Relaxed crystal structures

PuBr2Cl2 (Cmmm), relaxed in r2SCAN+D4:
{"group": "Cmmm", "cell": {"a": 8.568, "b": 8.714, "c": 4.309}, "sites": [["Pu", "2a", 0, 0, 0], ["Br", "4h", 0.2153, 0, 0.5], ["Cl", "4i", 0, 0.2865, 0]]}

MoBrCl3 (C2/m), relaxed in r2SCAN+D4:
{"group": "C2/m", "cell": {"a": 12.005, "b": 6.746, "c": 8.078, "beta": 130.89}, "sites": [["Mo", "4g", 0, 0.207, 0], ["Br", "4i", 0.307, 0, 0.8227], ["Cl", "4i", 0.2097, 0, 0.1927], ["Cl", "8j", 0.0125, 0.2384, 0.295]]}

MoBr2Cl2 (P2/c), relaxed in r2SCAN+D4:
{"group": "P2/c", "cell": {"a": 6.386, "b": 7.413, "c": 6.228, "beta": 107.59}, "sites": [["Mo", "2e", 0, 0.1388, 0.25], ["Br", "4g", 0.2597, 0.3507, 0.476], ["Cl", "4g", 0.2111, 0.1159, 0.9814]]}

MoBr2Cl2 (Immm), relaxed in r2SCAN+D4:
{"group": "Immm", "cell": {"a": 6.684, "b": 10.545, "c": 7.374}, "sites": [["Mo", "4e", 0.2145, 0, 0], ["Cl", "4i", 0, 0, 0.2569], ["Cl", "4j", 0.5, 0, 0.2202], ["Br", "8n", 0.2435, 0.2309, 0]]}

VSe4I (C2/c), relaxed in r2SCAN+D4:
{"group": "C2/c", "cell": {"a": 10.073, "b": 11.161, "c": 6.343, "beta": 108.7}, "sites": [["V", "4e", 0, 0.0003, 0.25], ["Se", "8f", 0.0518, 0.1721, 0.5273], ["Se", "8f", 0.1773, 0.1024, 0.0907], ["I", "4e", 0, 0.4886, 0.25]]}

ZrVI6 (P-31m), relaxed in r2SCAN+D4:
{"group": "P-31m", "cell": {"a": 7.286, "c": 6.736}, "sites": [["Zr", "1a", 0, 0, 0], ["V", "1b", 0, 0, 0.5], ["I", "6k", 0.3152, 0, 0.2544]]}

IrVI6 (P-31m), relaxed in r2SCAN+D4:
{"group": "P-31m", "cell": {"a": 7.136, "c": 6.411}, "sites": [["Ir", "1a", 0, 0, 0], ["V", "1b", 0, 0, 0.5], ["I", "6k", 0.308, 0, 0.2416]]}

HfVI6 (P-31m), relaxed in r2SCAN+D4:
{"group": "P-31m", "cell": {"a": 7.28, "c": 6.729}, "sites": [["Hf", "1a", 0, 0, 0], ["V", "1b", 0, 0, 0.5], ["I", "6k", 0.3138, 0, 0.2515]]}

ZrVCl6 (P-31m), relaxed in r2SCAN+D4:
{"group": "P-31m", "cell": {"a": 6.297, "c": 6.146}, "sites": [["Zr", "1a", 0, 0, 0], ["V", "1b", 0, 0, 0.5], ["Cl", "6k", 0.308, 0, 0.2526]]}
